Relaxed structures from a DFT study of a Ga vacancy near the interface of Al2O3 on GaN(0001)

They can include metastable forms and reference structures, such as a clean host or a free molecule. Learned potentials proposed many of the starting structures, and made any amorphous part.

A periodic cell (Al52Ga74H4N75O79, charge +1, net moment 2 μB), relaxed in r2SCAN:
284
Lattice="11.4785 0 0 -0.4415 11.47 0 -0.3313 -0.3754 23.6772" pbc="T T T"
N 7.013 8.839 0.037
N 0.78 10.11 0.037
N 8.715 2.497 0.12
N 2.504 3.988 0.079
N 10.948 4.793 0.124
N 6.52 0.206 0.243
N 0.31 1.704 0.199
N 4.613 6.243 0.174
N 3.886 9.372 0.192
N 1.647 7.085 0.278
N 10.039 7.859 0.307
N 9.149 10.912 0.288
N 7.841 5.578 0.491
Ga 5.119 1.494 0.682
Ga 2.141 2.201 0.707
Ga 2.534 10.634 0.746
Ga 10.466 3.02 0.793
Ga 7.263 3.621 0.756
Ga 4.295 4.516 0.766
Ga 1.253 5.25 0.801
Ga 3.497 7.558 0.829
Ga 0.353 8.395 0.847
Ga 5.613 9.867 0.847
Ga 10.96 11.356 0.806
Ga 8.289 0.738 0.859
Ga 9.777 6.075 0.923
N 7.171 6.472 0.918
Ga 8.697 9.108 0.924
N 5.183 1.438 2.672
N 2.108 2.213 2.679
N 10.491 2.987 2.735
N 7.377 3.77 2.711
N 4.323 4.509 2.738
N 1.216 5.271 2.747
N 2.538 10.627 2.712
N 10.939 11.377 2.747
N 8.278 0.713 2.782
N 9.6 6.035 2.822
N 3.467 7.562 2.778
N 0.356 8.339 2.78
N 8.694 9.073 2.831
N 5.657 9.815 2.773
Ga 6.507 0.176 3.382
Ga 3.423 0.941 3.353
Ga 0.349 1.704 3.371
Ga 8.721 2.506 3.401
Ga 5.62 3.214 3.366
Ga 2.549 3.992 3.374
Ga 10.943 4.75 3.434
Ga 7.762 5.588 3.406
Ga 4.831 6.296 3.365
Ga 1.687 7.045 3.405
Ga 10.069 7.828 3.441
Ga 6.936 8.496 3.446
Ga 3.86 9.357 3.388
Ga 0.794 10.123 3.416
Ga 9.162 10.894 3.416
N 6.516 0.179 5.321
N 3.42 0.938 5.307
N 0.342 1.695 5.322
N 8.737 2.474 5.341
N 5.641 3.221 5.312
N 2.538 3.987 5.327
N 7.843 5.524 5.345
N 4.767 6.293 5.326
N 1.664 7.044 5.349
N 3.863 9.362 5.332
N 10.943 4.75 5.368
N 10.064 7.816 5.37
N 6.964 8.584 5.377
N 0.781 10.11 5.353
N 9.179 10.883 5.353
Ga 4.313 4.501 5.937
Ga 11.388 -0.082 6.003
Ga 8.283 0.682 5.977
Ga 5.181 1.443 5.961
Ga 2.101 2.203 5.982
Ga 10.508 2.961 6
Ga 7.402 3.737 5.973
Ga 1.229 5.264 6.007
Ga 9.613 6.029 5.99
Ga 6.524 6.797 5.996
Ga 3.432 7.57 5.96
Ga 0.352 8.326 6.006
Ga 8.745 9.098 6
Ga 5.627 9.872 5.976
Ga 2.541 10.633 5.986
N 8.291 0.669 7.92
N 5.174 1.447 7.9
N 2.095 2.198 7.936
N 7.413 3.739 7.914
N 4.313 4.511 7.875
N 9.606 6.021 7.93
N 6.54 6.814 7.923
N 3.427 7.573 7.904
N 8.763 9.093 7.939
N 5.631 9.881 7.915
N 2.531 10.627 7.927
N -0.077 -0.097 7.952
N 10.518 2.95 7.95
N 1.218 5.26 7.969
N 0.348 8.313 7.951
Ga 5.631 3.231 8.511
Ga 2.572 3.975 8.546
Ga 4.764 6.299 8.502
Ga 6.976 8.619 8.533
Ga 3.862 9.363 8.547
Ga 6.511 0.202 8.565
Ga 3.421 0.929 8.586
Ga 0.349 1.666 8.634
Ga 8.737 2.45 8.55
Ga 10.905 4.748 8.588
Ga 7.843 5.527 8.574
Ga 1.679 7.057 8.584
Ga 10.067 7.789 8.597
Ga 0.789 10.084 8.621
Ga 9.193 10.883 8.591
N 5.629 3.249 10.434
N 4.778 6.319 10.419
N 6.49 0.249 10.507
N 3.398 0.921 10.534
N 8.742 2.45 10.481
N 2.603 3.97 10.502
N 7.814 5.532 10.528
N 10.07 7.754 10.544
N 6.989 8.666 10.459
N 3.854 9.375 10.482
N 9.216 10.889 10.534
N 0.345 1.631 10.623
N 10.878 4.743 10.558
N 1.699 7.029 10.562
N 0.799 10.019 10.58
Ga 7.392 3.717 11.044
Ga 1.229 5.214 10.997
Ga 10.478 2.925 11.138
Ga 4.376 4.554 11.069
Ga 6.509 6.867 11.076
Ga 3.489 7.589 11.089
Ga 8.774 9.112 11.096
Ga 5.633 9.924 11.065
Ga 8.28 0.671 11.184
Ga 5.144 1.513 11.163
Ga 2.122 2.207 11.194
Ga 2.537 10.609 11.205
Ga 9.538 6.02 11.273
Ga 0.341 8.237 11.252
Ga -0.511 11.27 11.304
H 8.314 0.626 12.719
O 1.131 5.023 12.826
O 6.579 7.385 12.84
O 4.782 1.908 12.942
O 7.316 3.351 12.86
O 4.787 4.775 12.91
O 3.886 7.515 12.888
O 9.075 8.969 12.923
O 5.337 10.008 12.877
O 1.826 2.437 13.031
O 10.404 2.995 13.072
O 9.037 6.14 13.125
O -0.25 10.707 13.099
O 2.554 10.832 13.084
O 0.234 7.853 13.155
Al 5.604 3.288 13.721
Al 8.14 7.676 13.655
Al 0.518 3.589 13.775
Al 5.294 8.397 13.803
Al 8.733 2.885 13.862
Al 4.046 6.071 13.904
Al 0.863 6.38 13.916
Al 4.164 10.913 13.931
Al 10.572 9.194 14.066
Al 1.139 11.124 14.3
Al 2.843 2.373 14.494
O 8.673 1.328 14.759
O -0.269 5.229 14.798
O 2.445 6.197 14.751
O 6.969 8.629 14.85
Al 9.363 5.738 14.889
O 5.547 0.462 15.015
O 4.108 3.568 14.955
O 4.246 9.43 14.965
O 8.976 4.023 15.141
O 5.084 6.862 15.066
O 9.667 7.631 15.087
O 3.059 0.728 15.207
O 0.439 0.776 15.184
O 6.657 2.956 15.193
O 0.726 9.614 15.228
O 9.453 10.243 15.223
Al 10.164 0.498 15.368
O 1.366 3.143 15.351
Al 7.035 1.169 15.586
O 7.546 5.953 15.648
Al 7.963 9.649 15.936
Al 6.509 7.326 16.114
Al 7.461 4.215 16.221
Al 4.509 0.839 16.491
Al 2.442 6.504 16.493
Al 0.639 1.976 16.632
Al -0.108 5.062 16.591
O 7.257 11.097 16.564
Al 4.29 3.95 16.664
Al 4.084 9.172 16.653
O 10.346 1.432 16.85
O 9.77 5.827 16.905
O 0.762 6.515 16.878
O 2.609 8.221 16.858
Al 0.994 9.093 16.883
Al 9.638 7.623 16.986
O 7.986 8.278 17.075
O 6.149 1.45 17.206
O 5.886 4.508 17.249
O 3.804 2.363 17.265
O 5.347 8.079 17.345
O 3.207 5.196 17.396
O 10.782 8.908 17.428
O 0.002 3.566 17.504
O 3.978 10.759 17.466
O 8.509 3.813 17.714
Al 9.553 2.452 18.011
Al 7.138 0.371 18.078
O 1.521 1.408 18.134
O 1.552 9.855 18.482
Al 9.097 5.368 18.569
O 8.484 1.195 18.762
Al 3.257 2.312 18.941
Al 5.827 4.635 19.019
O 9.687 7.199 18.967
Al 5.07 7.681 19.049
Al 10.286 9.338 19.091
Al 1.538 -0.019 19.216
O 5.91 10.78 19.248
O 8.692 10.129 19.348
O -0.631 11.049 19.316
Al 0.299 3.484 19.382
O 2.121 3.68 19.354
Al 2.93 5.318 19.382
O 4.657 6.008 19.351
O 3.747 8.808 19.437
Al 4.09 10.652 19.364
O 10.541 2.221 19.511
O 10.672 4.957 19.452
O 7.482 5.249 19.491
O 1.658 6.636 19.468
O 3.396 0.607 19.607
O 4.807 3.304 19.648
Al 9.852 0.519 19.688
Al 1.936 8.442 19.654
Al -0.217 6.673 19.806
Al 7.124 9.667 19.832
O 6.517 8.063 19.925
O 0.092 8.509 20.078
O 1.577 -0.278 21.142
Al 7.591 5.157 21.247
O 6.71 2.099 21.323
O 0.522 3.659 21.317
O 3.108 5.112 21.273
O 3.974 10.618 21.332
O 9.298 0.648 21.425
O 3.413 2.296 21.55
Al 5.228 2.974 21.525
O 2.025 8.648 21.474
O 8.88 3.938 21.604
O 5.887 4.801 21.611
O 10.749 6.332 21.552
O 7.254 9.734 21.603
Al 3.166 0.464 21.675
O 4.828 7.633 21.741
O 7.979 6.824 21.789
Al 6.604 8.043 21.838
O 10.002 9.25 21.76
Al 0.467 9.593 21.766
Al 8.308 2.148 21.905
Al 2.239 3.658 21.866
Al 10.586 4.548 21.912
Al 3.656 8.993 22.013
Al 4.494 5.89 22.08
Al 8.751 10.481 22.143
Al 9.6 7.521 22.158
H 6.213 -0.22 22.899
H -0.038 1.309 22.855
H 1.354 6.742 22.935
N 3.072 0.518 23.652
N 5.229 2.875 23.656

A periodic cell (Al52Ga74H4N75O79, charge +1, net moment 2 μB), relaxed in r2SCAN:
284
Lattice="11.4785 0 0 -0.4415 11.47 0 -0.3313 -0.3754 23.6772" pbc="T T T"
N 0.798 10.097 0.035
N 8.722 2.498 0.113
N 2.488 3.976 0.078
N 10.938 4.803 0.134
N 6.538 0.197 0.232
N 0.304 1.692 0.193
N 4.549 6.224 0.161
N 3.996 9.365 0.215
N 1.613 7.102 0.281
N 9.936 7.892 0.325
N 9.137 10.898 0.277
N 7.813 5.577 0.497
Ga 5.131 1.466 0.684
Ga 2.135 2.181 0.704
Ga 10.47 3.018 0.796
Ga 7.264 3.602 0.761
Ga 4.279 4.491 0.766
Ga 1.25 5.256 0.805
N 7.07 6.455 0.809
Ga 3.482 7.575 0.83
Ga 5.839 9.775 0.835
Ga 2.582 10.611 0.75
Ga 10.948 11.334 0.796
Ga 8.298 0.735 0.852
Ga 9.752 6.09 0.922
Ga 0.291 8.404 0.852
Ga 8.441 9.115 0.904
N 5.179 1.448 2.67
N 2.104 2.197 2.674
N 10.498 2.98 2.736
N 7.393 3.719 2.713
N 4.297 4.478 2.73
N 1.228 5.266 2.747
N 2.539 10.622 2.708
N 10.947 11.377 2.736
N 8.286 0.699 2.777
N 9.637 6.021 2.82
N 3.417 7.576 2.772
N 0.33 8.341 2.78
N 8.707 9.1 2.83
N 5.649 9.861 2.784
N 6.538 6.792 3.061
Ga 3.425 0.935 3.349
Ga 6.502 0.193 3.376
Ga 0.352 1.693 3.368
Ga 8.735 2.471 3.403
Ga 5.618 3.214 3.368
Ga 2.54 3.969 3.371
Ga 10.968 4.74 3.432
Ga 7.88 5.465 3.431
Ga 4.707 6.265 3.357
Ga 1.658 7.055 3.401
Ga 10.046 7.837 3.433
Ga 3.87 9.361 3.377
Ga 0.793 10.121 3.408
Ga 9.179 10.89 3.405
Ga 6.96 8.63 3.48
N 6.518 0.188 5.324
N 3.422 0.938 5.305
N 0.346 1.693 5.321
N 8.744 2.468 5.345
N 5.644 3.224 5.314
N 2.537 3.982 5.326
N 4.749 6.288 5.325
N 1.657 7.044 5.348
N 3.865 9.361 5.33
N 0.782 10.109 5.349
N 10.949 4.745 5.368
N 7.862 5.504 5.362
N 10.059 7.814 5.37
N 6.968 8.603 5.408
N 9.186 10.885 5.352
Ga 4.31 4.498 5.939
Ga 11.391 -0.082 6.002
Ga 8.289 0.677 5.976
Ga 5.182 1.445 5.96
Ga 2.102 2.199 5.981
Ga 10.513 2.958 6.001
Ga 7.406 3.724 5.983
Ga 1.232 5.263 6.005
Ga 9.625 6.027 5.998
Ga 6.525 6.795 5.965
Ga 3.426 7.574 5.958
Ga 0.347 8.327 6.002
Ga 8.752 9.104 6.008
Ga 5.623 9.882 5.982
Ga 2.542 10.631 5.98
N 8.296 0.668 7.922
N 5.174 1.449 7.901
N 2.096 2.199 7.938
N 7.415 3.735 7.921
N 4.313 4.51 7.878
N 9.612 6.022 7.937
N 6.541 6.811 7.905
N 3.426 7.575 7.904
N 0.349 8.315 7.95
N 8.77 9.095 7.947
N 5.629 9.886 7.921
N 2.531 10.63 7.925
N -0.074 -0.095 7.954
N 10.521 2.95 7.954
N 1.22 5.26 7.97
Ga 5.632 3.232 8.511
Ga 2.572 3.975 8.547
Ga 4.767 6.301 8.491
Ga 6.978 8.617 8.518
Ga 3.86 9.366 8.543
Ga 6.515 0.205 8.56
Ga 3.421 0.931 8.585
Ga 0.353 1.667 8.637
Ga 8.741 2.447 8.552
Ga 10.909 4.747 8.589
Ga 7.844 5.528 8.565
Ga 1.679 7.058 8.58
Ga 10.071 7.791 8.598
Ga 0.79 10.086 8.619
Ga 9.197 10.885 8.592
N 5.631 3.252 10.434
N 4.78 6.321 10.411
N 6.992 8.666 10.448
N 6.497 0.251 10.5
N 3.4 0.927 10.536
N 8.744 2.452 10.485
N 2.602 3.972 10.505
N 7.816 5.535 10.522
N 10.073 7.757 10.546
N 3.854 9.379 10.48
N 9.22 10.894 10.536
N 0.35 1.635 10.63
N 10.88 4.744 10.56
N 1.698 7.032 10.56
N 0.801 10.023 10.581
Ga 7.395 3.721 11.042
Ga 1.23 5.217 10.996
Ga 5.637 9.924 11.047
Ga 10.48 2.928 11.138
Ga 4.377 4.558 11.061
Ga 6.511 6.87 11.063
Ga 3.489 7.591 11.076
Ga 8.776 9.115 11.087
Ga 8.281 0.673 11.185
Ga 5.153 1.512 11.153
Ga 2.126 2.212 11.204
Ga 2.538 10.615 11.203
Ga 9.539 6.023 11.266
Ga 0.344 8.242 11.25
Ga -0.508 11.274 11.304
H 8.31 0.629 12.72
O 1.124 5.032 12.828
O 6.578 7.391 12.827
O 4.82 1.881 12.939
O 7.32 3.367 12.861
O 4.775 4.767 12.907
O 3.88 7.513 12.877
O 9.077 8.978 12.919
O 5.347 10.012 12.862
O 1.827 2.454 13.047
O 10.401 3.003 13.074
O 9.036 6.15 13.123
O -0.247 10.713 13.102
O 2.557 10.853 13.084
O 0.237 7.866 13.16
Al 8.138 7.686 13.639
Al 5.603 3.284 13.713
Al 0.508 3.602 13.777
Al 5.288 8.398 13.782
Al 8.732 2.894 13.864
Al 4.038 6.07 13.894
Al 0.859 6.39 13.916
Al 4.179 10.929 13.903
Al 10.573 9.203 14.063
Al 1.14 11.139 14.301
Al 2.813 2.393 14.53
O 8.668 1.337 14.764
O -0.277 5.244 14.8
O 2.441 6.202 14.752
O 6.971 8.636 14.837
Al 9.359 5.748 14.883
O 4.235 9.438 14.934
O 5.539 0.462 15.021
O 4.103 3.568 14.957
O 5.088 6.861 15.042
O 8.984 4.028 15.149
O 9.675 7.639 15.088
O 3.038 0.749 15.225
O 0.428 0.794 15.174
O 6.656 2.965 15.192
O 0.728 9.636 15.242
O 9.45 10.247 15.224
Al 10.157 0.501 15.367
O 1.339 3.166 15.373
Al 7.026 1.177 15.582
O 7.549 5.955 15.641
Al 7.956 9.657 15.932
Al 6.51 7.329 16.084
Al 7.467 4.219 16.224
Al 4.496 0.845 16.488
Al 2.432 6.498 16.496
Al 0.624 1.965 16.639
Al -0.124 5.045 16.592
Al 4.065 9.184 16.616
O 7.247 11.103 16.566
Al 4.299 3.953 16.665
O 10.34 1.405 16.866
O 9.765 5.843 16.92
O 0.767 6.472 16.911
O 2.599 8.222 16.851
Al 0.999 9.121 16.896
Al 9.642 7.637 16.978
O 7.985 8.284 17.068
O 6.138 1.464 17.202
O 3.797 2.371 17.266
O 5.893 4.515 17.252
O 5.334 8.09 17.289
O 3.225 5.205 17.399
O 10.795 8.905 17.447
O -0.051 3.547 17.516
O 3.973 10.759 17.456
O 8.509 3.819 17.723
Al 9.573 2.464 18.013
Al 7.136 0.397 18.073
O 1.515 1.4 18.135
O 1.57 9.857 18.499
Al 9.097 5.378 18.577
O 8.487 1.205 18.759
Al 3.246 2.314 18.938
Al 5.827 4.634 19.022
O 9.69 7.227 18.995
Al 5.047 7.675 18.965
Al 10.287 9.314 19.12
Al 1.535 -0.021 19.227
O 5.906 10.805 19.248
O 2.106 3.682 19.337
O 8.692 10.13 19.349
O -0.631 11.035 19.33
Al 0.288 3.489 19.398
Al 2.93 5.312 19.379
O 4.663 6.018 19.354
O 3.766 8.802 19.432
Al 4.082 10.655 19.353
O 10.542 2.214 19.531
O 10.67 4.969 19.457
O 7.481 5.253 19.505
O 1.668 6.637 19.483
O 3.397 0.611 19.603
O 4.795 3.313 19.647
Al 9.849 0.511 19.683
Al 1.956 8.439 19.673
Al -0.211 6.677 19.824
O 6.524 8.066 19.799
Al 7.119 9.692 19.799
O 0.121 8.509 20.105
O 1.589 -0.288 21.144
O 6.714 2.124 21.306
O 0.52 3.674 21.318
O 3.111 5.103 21.261
Al 7.589 5.108 21.256
O 3.99 10.622 21.32
O 9.254 0.612 21.411
O 3.406 2.295 21.546
Al 5.218 2.968 21.534
O 2.075 8.649 21.492
O 8.89 3.925 21.607
O 5.879 4.799 21.615
O 10.723 6.338 21.567
Al 6.619 7.963 21.597
O 7.242 9.627 21.604
Al 3.172 0.46 21.68
O 9.993 9.238 21.741
O 7.947 6.805 21.797
O 4.901 7.631 21.782
Al 0.491 9.582 21.776
Al 8.307 2.131 21.907
Al 2.234 3.657 21.875
Al 10.585 4.552 21.932
Al 3.704 9.012 22.044
Al 4.485 5.876 22.086
Al 8.734 10.45 22.145
Al 9.581 7.53 22.183
H -0.043 1.3 22.849
H 6.223 -0.215 22.888
H 1.321 6.756 22.939
N 3.08 0.504 23.648
N 5.228 2.864 23.653

A periodic cell (Al52Ga74H4N75O79, charge -3), relaxed in r2SCAN:
284
Lattice="11.4785 0 0 -0.4415 11.47 0 -0.3313 -0.3754 23.6772" pbc="T T T"
N 0.796 10.102 0.049
N 8.754 2.433 0.12
N 2.519 3.983 0.093
N 4.576 6.238 0.148
N 6.978 8.692 0.14
N 0.339 1.691 0.214
N 10.991 4.782 0.15
N 3.897 9.38 0.212
N 6.522 0.21 0.266
N 1.649 7.091 0.293
N 10.04 7.843 0.302
N 9.177 10.897 0.304
Ga 7.366 3.813 0.638
Ga 5.168 1.518 0.676
Ga 2.154 2.202 0.709
Ga 10.465 3.023 0.77
Ga 4.33 4.525 0.757
Ga 1.246 5.257 0.808
Ga 9.507 6.009 0.775
Ga 3.51 7.562 0.828
Ga 0.317 8.365 0.847
Ga 5.693 9.805 0.837
Ga 2.552 10.631 0.754
Ga 10.961 11.345 0.808
Ga 8.3 0.725 0.851
Ga 8.623 9.054 0.888
N 5.179 1.467 2.679
N 2.107 2.211 2.69
N 10.5 2.982 2.735
N 7.396 3.742 2.668
N 4.299 4.495 2.735
N 9.61 6.024 2.748
N 2.535 10.639 2.727
N 8.287 0.703 2.793
N 1.23 5.273 2.763
N 3.419 7.584 2.783
N 0.342 8.346 2.791
N 8.724 9.109 2.828
N 5.636 9.884 2.792
N 10.955 11.388 2.76
N 6.521 6.813 2.992
Ga 3.433 0.951 3.342
Ga 5.646 3.246 3.324
Ga 7.809 5.54 3.319
Ga 4.785 6.299 3.322
Ga 6.502 0.199 3.361
Ga 0.348 1.711 3.358
Ga 8.714 2.505 3.355
Ga 2.554 3.99 3.36
Ga 10.931 4.769 3.37
Ga 1.672 7.059 3.391
Ga 10.036 7.808 3.38
Ga 6.943 8.563 3.387
Ga 3.873 9.364 3.372
Ga 0.791 10.122 3.405
Ga 9.173 10.888 3.392
N 6.511 0.201 5.33
N 3.42 0.945 5.317
N 0.344 1.7 5.331
N 8.738 2.473 5.334
N 5.641 3.236 5.308
N 2.532 3.984 5.336
N 10.944 4.754 5.347
N 7.87 5.499 5.341
N 4.717 6.29 5.348
N 3.859 9.367 5.344
N 1.65 7.051 5.357
N 10.055 7.812 5.353
N 6.969 8.634 5.389
N 0.78 10.114 5.362
N 9.186 10.893 5.359
Ga 5.184 1.464 5.944
Ga 7.408 3.746 5.95
Ga 4.31 4.511 5.924
Ga 6.524 6.803 5.855
Ga 11.385 -0.076 5.988
Ga 8.285 0.688 5.953
Ga 2.099 2.208 5.972
Ga 10.501 2.972 5.968
Ga 1.221 5.266 5.979
Ga 9.605 6.025 5.961
Ga 3.424 7.571 5.95
Ga 0.332 8.325 5.981
Ga 8.738 9.101 5.972
Ga 5.632 9.884 5.957
Ga 2.542 10.635 5.972
N 8.289 0.672 7.923
N 5.169 1.455 7.905
N 2.09 2.202 7.946
N 10.513 2.954 7.947
N 7.409 3.736 7.919
N 4.308 4.508 7.886
N 9.61 6.024 7.929
N 6.537 6.817 7.872
N 3.416 7.582 7.918
N 0.342 8.316 7.949
N 8.767 9.095 7.939
N 5.622 9.892 7.922
N 2.526 10.635 7.933
N -0.079 -0.092 7.957
N 1.212 5.262 7.969
Ga 8.732 2.454 8.54
Ga 5.629 3.237 8.505
Ga 2.568 3.983 8.539
Ga 7.832 5.538 8.534
Ga 4.773 6.306 8.465
Ga 6.97 8.612 8.49
Ga 3.858 9.368 8.537
Ga 6.506 0.207 8.553
Ga 3.419 0.935 8.58
Ga 0.343 1.672 8.624
Ga 10.9 4.751 8.576
Ga 1.672 7.059 8.572
Ga 10.062 7.79 8.583
Ga 0.785 10.085 8.606
Ga 9.188 10.881 8.574
N 5.625 3.254 10.44
N 4.778 6.321 10.406
N 6.982 8.67 10.44
N 6.481 0.254 10.508
N 3.396 0.926 10.543
N 8.736 2.452 10.487
N 2.595 3.977 10.508
N 7.81 5.536 10.517
N 10.068 7.752 10.546
N 3.849 9.378 10.485
N 9.212 10.886 10.528
N 0.34 1.633 10.63
N 10.871 4.741 10.56
N 1.693 7.029 10.568
N 0.799 10.017 10.577
Ga 7.387 3.724 11.045
Ga 1.218 5.216 11.004
Ga 10.47 2.927 11.145
Ga 4.372 4.562 11.066
Ga 6.508 6.875 11.057
Ga 3.488 7.588 11.077
Ga 8.766 9.107 11.085
Ga 5.628 9.925 11.06
Ga 8.275 0.668 11.176
Ga 5.142 1.522 11.172
Ga 2.119 2.214 11.197
Ga 2.535 10.611 11.204
Ga 9.529 6.019 11.273
Ga 0.336 8.236 11.255
Ga -0.515 11.265 11.292
H 8.302 0.601 12.708
O 1.094 5.022 12.837
O 6.581 7.388 12.827
O 7.306 3.372 12.873
O 4.753 4.771 12.923
O 3.882 7.517 12.882
O 9.068 8.954 12.916
O 5.328 10.009 12.881
O 4.787 1.93 12.953
O 1.843 2.451 13.035
O 10.39 2.997 13.084
O 9.033 6.124 13.14
O -0.251 10.682 13.081
O 2.55 10.828 13.088
O 0.224 7.842 13.167
Al 8.138 7.664 13.664
Al 5.599 3.304 13.758
Al 0.511 3.581 13.794
Al 5.296 8.393 13.809
Al 8.713 2.905 13.888
Al 4.027 6.079 13.911
Al 0.831 6.366 13.947
Al 4.154 10.908 13.954
Al 10.563 9.185 14.073
Al 1.123 11.129 14.296
Al 2.855 2.388 14.518
O 8.639 1.321 14.727
O 2.429 6.196 14.749
O -0.286 5.214 14.834
O 6.965 8.623 14.848
Al 9.34 5.734 14.931
O 5.533 0.476 15.025
O 4.136 3.565 15.014
O 5.086 6.864 15.047
O 4.251 9.426 14.977
O 0.399 0.79 15.117
O 9.653 7.628 15.095
O 3.05 0.73 15.205
O 6.663 2.971 15.228
O 8.971 4.015 15.181
O 0.704 9.626 15.231
O 9.435 10.242 15.201
Al 10.133 0.499 15.341
O 1.375 3.129 15.343
Al 7.026 1.169 15.604
O 7.518 5.936 15.642
Al 7.963 9.635 15.947
Al 6.499 7.317 16.131
Al 7.46 4.217 16.31
Al 4.501 0.843 16.529
Al 2.423 6.492 16.503
Al 0.621 1.952 16.608
O 7.265 11.094 16.556
Al -0.162 5.065 16.653
Al 4.07 9.16 16.673
O 10.31 1.44 16.801
Al 4.355 3.951 16.752
O 2.584 8.219 16.815
O 9.721 5.829 16.931
O 0.74 6.512 16.868
Al 0.974 9.1 16.894
Al 9.626 7.611 17.042
O 7.969 8.257 17.065
O 6.166 1.432 17.22
O 3.825 2.357 17.321
O 5.325 8.054 17.336
O 5.938 4.51 17.388
O 3.224 5.205 17.378
O 10.762 8.919 17.428
O -0.004 3.529 17.475
O 3.982 10.753 17.459
O 8.535 3.813 17.762
O 1.472 1.291 18.017
Al 9.599 2.458 18.023
Al 7.174 0.363 18.097
O 1.556 9.839 18.469
Al 9.074 5.355 18.703
O 8.522 1.198 18.756
O 9.71 7.226 18.973
Al 3.41 2.343 19.057
Al 5.078 7.678 19.074
Al 10.268 9.298 19.133
Al 1.537 -0.027 19.186
O 5.916 10.788 19.248
O 2.161 3.654 19.29
Al 5.918 4.668 19.268
O 10.764 4.984 19.348
O 4.649 6.009 19.348
O 8.672 10.12 19.279
O -0.624 11.002 19.338
Al 0.34 3.48 19.386
Al 2.945 5.316 19.39
O 1.69 6.641 19.443
O 3.743 8.816 19.387
Al 4.103 10.647 19.38
O 10.621 2.179 19.477
O 3.397 0.599 19.573
Al 9.876 0.498 19.691
O 4.869 3.258 19.678
O 7.576 5.216 19.695
Al 1.951 8.444 19.664
Al -0.185 6.663 19.82
O 6.519 8.076 19.892
Al 7.128 9.658 19.859
O 0.123 8.485 20.069
O 1.591 -0.277 21.134
O 0.572 3.673 21.283
O 3.099 5.111 21.253
O 3.968 10.616 21.32
O 9.341 0.619 21.409
O 6.755 2.087 21.351
O 3.402 2.285 21.506
O 9.052 3.796 21.473
O 5.822 4.791 21.466
O 10.762 6.297 21.536
O 2.048 8.662 21.472
Al 5.282 2.965 21.604
O 7.267 9.771 21.596
Al 3.165 0.458 21.701
Al 7.642 5.135 21.713
O 8.033 6.95 21.695
O 4.834 7.65 21.71
O 10.039 9.268 21.723
Al 0.48 9.603 21.787
Al 8.374 2.142 21.916
Al 2.262 3.666 21.901
Al 10.621 4.499 21.969
Al 6.641 8.072 22.01
Al 3.68 8.992 22.049
Al 4.506 5.902 22.076
Al 9.621 7.523 22.16
Al 8.762 10.473 22.173
H 6.24 -0.223 22.924
H -0.019 1.29 22.87
H 1.351 6.737 22.951
N 5.255 2.888 23.641
N 7.672 5.007 23.574
N 3.093 0.523 23.66
